Relaxed surfaces of LaCdB5O10 (P21/c)

Miller indices refer to the conventional cell with roughly a = 8.8 Å, b = 7.9 Å, c = 12.9 Å, beta = 131.5°. A slab's termination, or an adsorbate's site, needn't be the most stable one. Unless it was free, the lattice is the bulk crystal's, which may come from another functional.

A (10-2) slab with H added as an adsorbate (40 B, 8 Cd, 1 H, 8 La and 80 O atoms, net moment 1 μB), relaxed in r2SCAN with the first 42 atoms held:
137
Lattice="7.9028 0 0 0 13.1824 0 0 0 27.5184" pbc="T T F"
O 1.334 4.292 6.562
O 2.613 10.884 6.562
La 2.431 0.06 6.996
B 2.584 3.911 6.994
La 1.517 6.651 6.999
B 1.363 10.503 6.993
O 3.489 4.957 7.139
O 0.458 11.548 7.138
O 0.443 1.365 7.25
O 2.961 2.631 7.302
O 3.506 7.956 7.251
O 0.987 9.222 7.303
Cd 7.27 3.689 7.489
Cd 4.58 10.279 7.489
O 4.632 1.036 7.644
O 5.865 5.61 7.555
O 7.218 7.627 7.645
O 5.985 12.201 7.555
O 5.132 3.409 8.027
B 4.72 4.831 7.993
O 6.718 10 8.028
B 7.13 11.423 7.993
B 4.174 2.323 8.176
B 7.677 8.914 8.176
B 6.618 6.536 8.426
B 5.231 13.127 8.426
B 0.795 1.615 8.509
B 3.154 8.207 8.511
O 7.806 5.736 8.942
O 4.044 12.327 8.941
O 1.768 0.806 9.111
O 2.181 7.397 9.113
O 0.328 2.684 9.206
O 3.62 9.275 9.208
O 4.282 5.266 9.342
O 7.568 11.857 9.342
O 6.048 0.487 9.534
O 5.802 7.078 9.534
O 3.71 2.223 9.599
O 0.238 8.813 9.599
B 2.651 1.372 10.145
B 1.297 7.963 10.146
B 4.775 6.322 10.064
B 7.076 12.916 10.065
B 0.234 5.559 10.36
B 3.711 12.156 10.362
O 1.165 4.463 10.549
O 2.783 11.058 10.545
B 0.705 3.076 10.566
B 3.243 9.673 10.563
O 3.195 0.267 10.967
Cd 3.329 4.115 10.967
O 0.753 6.854 10.962
Cd 0.624 10.722 10.975
O 1.807 2.207 11.063
O 6.89 5.251 11.147
O 2.14 8.802 11.056
O 4.953 11.85 11.156
O 4.295 6.587 11.308
O 7.555 13.179 11.313
O 7.404 2.925 11.392
O 4.448 9.52 11.385
B 6.53 3.981 11.51
B 5.317 10.58 11.513
La 5.456 1.123 12.023
O 5.288 3.643 11.981
La 6.406 7.748 11.98
O 6.562 10.245 11.973
La 1.506 0.661 13.032
La 2.464 7.249 12.975
O 1.313 11.368 13.044
O 2.634 4.748 13.056
B 1.398 4.414 13.541
O 0.334 8.382 13.578
B 2.539 11.024 13.554
O 3.643 1.809 13.657
O 0.539 5.48 13.714
O 2.914 9.736 13.84
O 3.39 12.085 13.772
O 1.02 3.143 13.881
Cd 4.615 4.299 14.037
O 6.137 6.22 13.983
O 4.706 8.145 14.042
Cd 7.211 10.931 14.029
O 5.717 12.79 14.031
O 7.129 1.565 14.081
B 7.224 5.348 14.506
O 6.773 3.965 14.565
O 5.063 10.529 14.556
B 4.6 11.922 14.601
B 7.69 2.838 14.68
B 4.127 9.433 14.656
B 0.804 8.662 14.819
B 6.594 0.447 14.915
B 3.201 2.06 14.914
B 5.257 7.055 14.865
O 2.173 1.311 15.445
O 4.214 6.192 15.404
O 1.786 7.851 15.373
O 7.689 12.795 15.412
O 0.343 9.74 15.52
O 3.71 3.107 15.641
O 7.569 5.796 15.892
O 6.115 7.655 15.928
O 5.749 0.998 15.97
O 4.284 12.294 15.966
O 0.171 2.635 16.096
O 3.73 9.197 16.051
B 7.109 6.905 16.495
B 2.553 8.385 16.528
B 4.773 0.188 16.599
B 1.395 1.815 16.582
B 3.758 6.074 16.824
B 0.288 12.641 16.821
B 0.736 10.15 16.913
O 1.206 11.525 16.917
B 3.295 3.538 16.996
O 2.843 4.947 16.961
O 3.173 7.31 17.335
O 0.828 0.728 17.359
O 2.162 2.739 17.443
Cd 0.722 4.584 17.412
O 1.667 9.149 17.405
O 5 5.827 17.688
O 7.586 7.287 17.744
H 0.446 7.942 17.733
O 7.346 10.062 17.691
O 7.003 12.423 17.747
O 4.534 3.472 17.832
O 4.466 0.564 17.853
La 5.187 8.666 17.908
La 6.487 1.768 18.043
B 5.41 4.547 17.978
B 6.557 11.158 18.032
O 6.671 4.186 18.399
Cd 3 12.035 18.403
O 5.35 10.841 18.574

A (10-2) slab with H added as an adsorbate (40 B, 8 Cd, 1 H, 8 La and 80 O atoms, net moment 1 μB), relaxed in r2SCAN with the first 42 atoms held:
137
Lattice="7.9028 0 0 0 13.1824 0 0 0 27.5184" pbc="T T F"
O 1.334 4.292 6.562
O 2.613 10.884 6.562
La 2.431 0.06 6.996
B 2.584 3.911 6.994
La 1.517 6.651 6.999
B 1.363 10.503 6.993
O 3.489 4.957 7.139
O 0.458 11.548 7.138
O 0.443 1.365 7.25
O 2.961 2.631 7.302
O 3.506 7.956 7.251
O 0.987 9.222 7.303
Cd 7.27 3.689 7.489
Cd 4.58 10.279 7.489
O 4.632 1.036 7.644
O 5.865 5.61 7.555
O 7.218 7.627 7.645
O 5.985 12.201 7.555
O 5.132 3.409 8.027
B 4.72 4.831 7.993
O 6.718 10 8.028
B 7.13 11.423 7.993
B 4.174 2.323 8.176
B 7.677 8.914 8.176
B 6.618 6.536 8.426
B 5.231 13.127 8.426
B 0.795 1.615 8.509
B 3.154 8.207 8.511
O 7.806 5.736 8.942
O 4.044 12.327 8.941
O 1.768 0.806 9.111
O 2.181 7.397 9.113
O 0.328 2.684 9.206
O 3.62 9.275 9.208
O 4.282 5.266 9.342
O 7.568 11.857 9.342
O 6.048 0.487 9.534
O 5.802 7.078 9.534
O 3.71 2.223 9.599
O 0.238 8.813 9.599
B 2.651 1.372 10.145
B 1.297 7.963 10.146
B 4.775 6.324 10.066
B 7.075 12.914 10.062
B 0.235 5.565 10.363
B 3.714 12.149 10.36
O 1.163 4.466 10.546
O 2.783 11.055 10.55
B 0.704 3.081 10.562
B 3.243 9.667 10.568
O 3.195 0.263 10.962
Cd 3.321 4.133 10.974
O 0.751 6.858 10.968
Cd 0.617 10.705 10.966
O 1.808 2.21 11.056
O 2.139 8.798 11.064
O 4.962 11.841 11.145
O 6.894 5.257 11.156
O 4.297 6.587 11.315
O 7.556 13.18 11.306
O 7.401 2.927 11.383
O 4.445 9.515 11.394
B 6.531 3.986 11.51
B 5.321 10.571 11.511
La 5.444 1.149 11.986
O 5.286 3.648 11.97
La 6.395 7.716 12.025
O 6.564 10.231 11.978
La 1.479 0.649 12.966
O 2.633 4.782 13.048
La 2.441 7.262 13.036
O 1.31 11.338 13.053
B 2.55 11.01 13.537
O 3.602 1.794 13.603
B 1.406 4.438 13.555
O 0.309 8.4 13.671
O 3.407 12.077 13.7
O 1.032 3.151 13.844
O 0.553 5.497 13.772
O 2.927 9.739 13.882
O 7.16 1.553 14.039
Cd 4.638 4.339 14.019
O 6.128 6.198 14.031
Cd 7.234 10.885 14.044
O 5.719 12.811 13.97
O 4.719 8.156 14.082
O 6.782 3.938 14.549
O 5.079 10.561 14.547
B 4.623 11.951 14.508
B 7.246 5.332 14.599
B 7.715 2.844 14.651
B 4.163 9.439 14.68
B 3.116 2.078 14.831
B 6.588 0.464 14.865
B 5.257 7.043 14.916
B 0.759 8.657 14.926
O 2.13 1.268 15.385
O 4.168 6.202 15.424
O 7.638 12.776 15.402
O 3.558 3.175 15.523
O 1.792 7.913 15.455
O 0.252 9.704 15.652
O 5.737 1.067 15.898
O 4.283 12.389 15.876
O 7.56 5.699 15.967
O 6.108 7.595 15.966
O 0.204 2.616 16.059
O 3.792 9.242 16.097
B 4.745 0.31 16.537
B 1.288 1.757 16.474
B 7.076 6.781 16.595
B 2.576 8.431 16.586
B 3.665 6.075 16.831
B 0.187 12.649 16.82
B 3.252 3.632 16.887
O 2.732 4.957 16.927
B 0.68 10.136 17.005
O 1.122 11.546 16.961
O 0.748 0.725 17.328
O 2.265 2.572 17.441
O 3.145 7.34 17.366
Cd 3.254 11.252 17.442
O 1.816 9.349 17.451
O 4.483 3.493 17.674
O 6.876 12.402 17.694
O 4.355 0.682 17.756
H 2.863 1.876 17.812
O 4.857 5.837 17.758
O 7.345 10.057 17.847
O 7.384 7.15 17.852
La 6.491 1.947 17.953
B 5.302 4.572 18.032
La 5.366 8.378 18.04
B 6.465 11.126 17.993
Cd 0.832 5.399 18.436
O 5.207 10.767 18.42
O 6.485 4.205 18.576

A (10-2) slab (40 B, 8 Cd, 8 La and 80 O atoms), relaxed in r2SCAN with the first 42 atoms held:
136
Lattice="7.9028 0 0 0 13.1824 0 0 0 27.5184" pbc="T T F"
O 1.334 4.292 6.562
O 2.613 10.884 6.562
La 2.431 0.06 6.996
B 2.584 3.911 6.994
La 1.517 6.651 6.999
B 1.363 10.503 6.993
O 3.489 4.957 7.139
O 0.458 11.548 7.138
O 0.443 1.365 7.25
O 2.961 2.631 7.302
O 3.506 7.956 7.251
O 0.987 9.222 7.303
Cd 7.27 3.689 7.489
Cd 4.58 10.279 7.489
O 4.632 1.036 7.644
O 5.865 5.61 7.555
O 7.218 7.627 7.645
O 5.985 12.201 7.555
O 5.132 3.409 8.027
B 4.72 4.831 7.993
O 6.718 10 8.028
B 7.13 11.423 7.993
B 4.174 2.323 8.176
B 7.677 8.914 8.176
B 6.618 6.536 8.426
B 5.231 13.127 8.426
B 0.795 1.615 8.509
B 3.154 8.207 8.511
O 7.806 5.736 8.942
O 4.044 12.327 8.941
O 1.768 0.806 9.111
O 2.181 7.397 9.113
O 0.328 2.684 9.206
O 3.62 9.275 9.208
O 4.282 5.266 9.342
O 7.568 11.857 9.342
O 6.048 0.487 9.534
O 5.802 7.078 9.534
O 3.71 2.223 9.599
O 0.238 8.813 9.599
B 2.651 1.372 10.145
B 1.297 7.963 10.146
B 4.772 6.326 10.064
B 7.078 12.917 10.063
B 0.227 5.559 10.362
B 3.721 12.151 10.362
B 0.699 3.076 10.567
O 1.156 4.463 10.553
B 3.248 9.667 10.568
O 2.791 11.055 10.554
O 3.201 0.266 10.965
Cd 3.319 4.129 10.962
O 0.746 6.857 10.966
Cd 0.627 10.72 10.962
O 1.806 2.207 11.063
O 6.877 5.249 11.138
O 2.141 8.798 11.064
O 4.973 11.84 11.138
O 7.562 0.004 11.306
O 4.288 6.596 11.306
O 7.396 2.924 11.389
O 4.453 9.515 11.391
B 6.516 3.979 11.504
B 5.334 10.57 11.505
La 5.454 1.136 11.997
O 5.271 3.635 11.962
La 6.396 7.727 11.998
O 6.579 10.226 11.963
La 1.503 0.663 13.016
La 2.444 7.253 13.016
O 2.627 4.755 13.052
O 1.319 11.346 13.052
B 1.382 4.411 13.511
B 2.564 11.002 13.511
O 0.502 5.466 13.627
O 3.444 12.057 13.628
O 3.609 1.793 13.708
O 0.338 8.384 13.706
O 1.022 3.141 13.878
O 2.924 9.733 13.878
O 7.153 1.532 14.049
O 6.093 6.182 13.952
O 4.697 8.124 14.05
O 5.756 12.774 13.952
Cd 4.579 4.263 14.051
Cd 7.271 10.855 14.051
B 7.199 5.313 14.449
B 4.649 11.905 14.449
O 6.742 3.926 14.462
O 5.107 10.518 14.462
B 7.672 2.83 14.654
B 4.178 9.422 14.654
B 6.601 0.427 14.87
B 5.249 7.019 14.87
B 0.822 8.655 14.948
B 3.126 2.064 14.95
O 4.19 6.168 15.417
O 7.659 12.758 15.417
O 2.097 1.312 15.481
O 1.849 7.902 15.481
O 3.616 3.124 15.67
O 0.333 9.717 15.667
O 7.569 5.703 15.81
O 4.279 12.297 15.81
O 5.718 0.994 15.902
O 6.133 7.585 15.901
O 0.092 2.652 16.074
O 3.854 9.244 16.074
B 4.745 0.185 16.506
B 7.105 6.775 16.505
B 1.281 1.854 16.589
B 2.665 8.445 16.589
B 3.724 6.069 16.839
B 0.222 12.659 16.839
B 3.179 3.56 17.019
O 2.767 4.982 16.986
B 0.769 10.15 17.017
O 1.181 11.572 16.987
O 0.682 0.763 17.371
O 3.264 7.355 17.372
O 2.034 2.781 17.459
Cd 0.632 4.706 17.529
O 1.912 9.371 17.459
Cd 3.317 11.294 17.527
O 4.938 5.762 17.714
O 6.912 12.351 17.714
O 4.395 0.436 17.765
O 7.456 7.027 17.764
O 4.412 3.435 17.872
O 7.438 10.023 17.869
La 6.383 1.743 18.014
B 5.316 4.482 18.02
La 5.466 8.33 18.015
B 6.534 11.07 18.019
O 6.565 4.1 18.454
O 5.285 10.688 18.453
